Relaxed structures from a DFT study of the etch step (*Ge)(*Si)(*SiH)SiF + HF(g) + H2O(g) → (*Si)(*SiH)SiF2 + *GeH + H2O(g) (HF breaking the Si-Ge back bond, with H2O as the proton's relay; Ge in place of one of the site's Si neighbours) on Si(100)-(2×1), with one H on each dimer atom

They can include metastable forms and reference structures, such as a clean host or a free molecule. Learned potentials proposed many of the starting structures, and made any amorphous part.

A slab (F2GeH26OSi55), relaxed in r2SCAN+rVV10 with the first 32 atoms held:
85
Lattice="10.8715 0 0 0 10.8715 0 0 0 25" pbc="T T F"
H 0.806 0.806 6.005
H 6.239 0.804 6
H 1.912 1.912 6.005
H 7.35 1.914 6
H 3.524 3.524 6.005
H 8.957 3.522 6
H 4.63 4.63 6.005
H 10.068 4.632 6
H 0.804 6.239 6
H 6.242 6.242 6.005
H 7.348 7.348 6.005
H 1.914 7.35 6
H 3.522 8.957 6
H 8.959 8.959 6.005
H 4.632 10.068 6
H 10.066 10.066 6.005
Si 0 0 6.928
Si 5.436 0 6.928
Si 2.718 2.718 6.928
Si 8.154 2.718 6.928
Si 0 5.436 6.928
Si 5.436 5.436 6.928
Si 2.718 8.154 6.928
Si 8.154 8.154 6.928
Si 4.077 1.359 8.287
Si 9.513 1.359 8.287
Si 1.359 4.077 8.287
Si 6.795 4.077 8.287
Si 4.077 6.795 8.287
Si 9.513 6.795 8.287
Si 1.359 9.513 8.287
Si 6.795 9.513 8.287
Si 8.131 0.023 9.643
Si 5.461 2.694 9.644
Si 10.851 2.741 9.643
Si 8.17 5.415 9.642
Si 2.696 5.458 9.645
Si 0.024 8.133 9.642
Si 5.41 8.176 9.644
Si 2.741 10.848 9.644
Si 1.359 1.357 10.921
Si 4.081 4.077 10.919
Si 6.785 6.791 10.923
Si 9.515 9.516 10.917
Si 6.794 1.355 11.086
Si 9.51 4.079 11.073
Si 1.367 6.805 11.08
Si 4.072 9.507 11.085
Si 2.735 2.705 12.229
Si 8.147 8.159 12.226
Si 0.009 10.863 12.241
Si 5.428 5.433 12.251
Si 8.163 2.715 12.477
Si 10.854 5.462 12.457
Si 2.719 8.154 12.501
Si 5.433 10.861 12.484
Si 9.589 1.278 13.72
Si 4.001 1.419 13.727
Ge 1.415 4.016 13.74
Si 6.738 4.146 13.719
Si 9.432 6.879 13.712
Si 6.867 9.43 13.726
Si 1.292 9.59 13.746
Si 4.163 6.738 13.757
Si 4.968 3.191 14.934
Si 3.283 4.904 14.928
Si 7.661 5.938 14.938
Si 10.352 8.671 14.93
Si 8.649 10.368 14.936
Si 2.213 0.505 14.966
Si 0.495 2.181 14.964
Si 5.965 7.642 14.966
F 2.835 8.289 15.998
H 5.321 2.835 16.341
H 8.06 5.558 16.327
H 10.688 8.289 16.338
H 8.277 10.744 16.333
H 2.591 0.164 16.365
H 0.11 2.565 16.355
H 5.627 8.014 16.367
F 2.877 5.217 16.483
H 2.45 7.942 16.819
H 2.027 6.315 17.755
O 1.847 7.226 18.028
H 0.89 7.323 18.009

A slab (F2GeH26OSi55), relaxed in r2SCAN+rVV10 with the first 32 atoms held:
85
Lattice="10.8715 0 0 0 10.8715 0 0 0 25" pbc="T T F"
H 0.806 0.806 6.005
H 6.239 0.804 6
H 1.912 1.912 6.005
H 7.35 1.914 6
H 3.524 3.524 6.005
H 8.957 3.522 6
H 4.63 4.63 6.005
H 10.068 4.632 6
H 0.804 6.239 6
H 6.242 6.242 6.005
H 7.348 7.348 6.005
H 1.914 7.35 6
H 3.522 8.957 6
H 8.959 8.959 6.005
H 4.632 10.068 6
H 10.066 10.066 6.005
Si 0 0 6.928
Si 5.436 0 6.928
Si 2.718 2.718 6.928
Si 8.154 2.718 6.928
Si 0 5.436 6.928
Si 5.436 5.436 6.928
Si 2.718 8.154 6.928
Si 8.154 8.154 6.928
Si 4.077 1.359 8.287
Si 9.513 1.359 8.287
Si 1.359 4.077 8.287
Si 6.795 4.077 8.287
Si 4.077 6.795 8.287
Si 9.513 6.795 8.287
Si 1.359 9.513 8.287
Si 6.795 9.513 8.287
Si 8.132 0.022 9.643
Si 5.461 2.695 9.643
Si 10.852 2.743 9.642
Si 8.172 5.416 9.642
Si 2.696 5.458 9.647
Si 0.024 8.132 9.644
Si 5.409 8.174 9.642
Si 2.739 10.846 9.643
Si 1.36 1.359 10.917
Si 4.081 4.077 10.922
Si 6.787 6.793 10.921
Si 9.515 9.515 10.92
Si 6.796 1.357 11.081
Si 9.522 4.09 11.073
Si 1.362 6.799 11.087
Si 4.062 9.497 11.082
Si 2.732 2.706 12.231
Si 8.148 8.156 12.229
Si 0.01 10.868 12.237
Si 5.43 5.436 12.251
Si 8.175 2.725 12.462
Si 10.858 5.465 12.483
Si 2.71 8.144 12.511
Si 5.426 10.854 12.463
Si 9.591 1.293 13.709
Si 4.003 1.403 13.71
Si 6.752 4.148 13.707
Si 9.431 6.893 13.735
Si 6.851 9.433 13.708
Si 1.275 9.584 13.748
Ge 1.431 4.016 13.763
Si 4.155 6.722 13.767
Si 5.004 3.153 14.909
Si 3.332 4.86 14.945
Si 7.65 5.946 14.942
Si 10.31 8.718 14.939
Si 8.614 10.403 14.911
Si 2.222 0.488 14.961
Si 0.503 2.171 14.968
Si 5.951 7.653 14.961
F 2.336 7.797 16.149
H 5.361 2.794 16.314
H 8.037 5.563 16.337
H 8.238 10.783 16.306
H 2.613 0.119 16.351
H 0.117 2.546 16.364
H 1.657 7.172 16.394
H 5.593 8.037 16.357
H 10.597 8.419 16.37
F 3.009 5.082 16.527
O 0.555 5.991 16.64
H 1.037 5.264 17.053
H 10.623 6.135 17.148

A slab (F2GeH26OSi55), relaxed in r2SCAN+rVV10 with the first 32 atoms held:
85
Lattice="10.8715 0 0 0 10.8715 0 0 0 25" pbc="T T F"
H 0.806 0.806 6.005
H 6.239 0.804 6
H 1.912 1.912 6.005
H 7.35 1.914 6
H 3.524 3.524 6.005
H 8.957 3.522 6
H 4.63 4.63 6.005
H 10.068 4.632 6
H 0.804 6.239 6
H 6.242 6.242 6.005
H 7.348 7.348 6.005
H 1.914 7.35 6
H 3.522 8.957 6
H 8.959 8.959 6.005
H 4.632 10.068 6
H 10.066 10.066 6.005
Si 0 0 6.928
Si 5.436 0 6.928
Si 2.718 2.718 6.928
Si 8.154 2.718 6.928
Si 0 5.436 6.928
Si 5.436 5.436 6.928
Si 2.718 8.154 6.928
Si 8.154 8.154 6.928
Si 4.077 1.359 8.287
Si 9.513 1.359 8.287
Si 1.359 4.077 8.287
Si 6.795 4.077 8.287
Si 4.077 6.795 8.287
Si 9.513 6.795 8.287
Si 1.359 9.513 8.287
Si 6.795 9.513 8.287
Si 8.132 0.027 9.643
Si 5.466 2.695 9.643
Si 10.848 2.743 9.647
Si 8.172 5.413 9.645
Si 2.694 5.455 9.643
Si 0.02 8.131 9.64
Si 5.413 8.175 9.643
Si 2.739 10.849 9.641
Si 1.359 1.357 10.921
Si 4.083 4.076 10.915
Si 6.789 6.792 10.924
Si 9.514 9.515 10.916
Si 6.814 1.376 11.088
Si 9.505 4.076 11.087
Si 1.342 6.782 11.077
Si 4.077 9.514 11.076
Si 10.87 -0.001 12.239
Si 2.742 2.702 12.226
Si 5.437 5.423 12.247
Si 8.148 8.162 12.229
Si 5.45 0.009 12.461
Si 8.172 2.727 12.518
Si 10.837 5.445 12.489
Si 2.705 8.141 12.455
Si 4.027 1.423 13.712
Si 4.144 6.74 13.708
Si 9.402 6.875 13.737
Si 6.866 9.455 13.706
Si 1.294 9.57 13.705
Si 9.611 1.278 13.756
Ge 1.413 3.981 13.751
Si 6.733 4.168 13.757
Si 2.264 0.453 14.923
Si 3.268 4.921 14.908
Si 5.909 7.694 14.921
Si 10.357 8.672 14.918
Si 8.649 10.367 14.945
Si 0.553 2.12 14.997
Si 4.954 3.204 14.95
Si 7.595 5.995 14.975
F 9.5 4.048 15.554
H 10.065 4.599 16.136
H 2.669 0.048 16.303
H 5.509 8.092 16.304
H 10.738 8.303 16.326
H 8.277 10.719 16.347
H 0.3 2.4 16.436
H 5.289 2.844 16.359
F 2.816 5.325 16.435
H 7.88 5.75 16.414
H 10.756 6.424 16.807
H 1.009 5.373 16.884
O 0.051 5.488 16.981
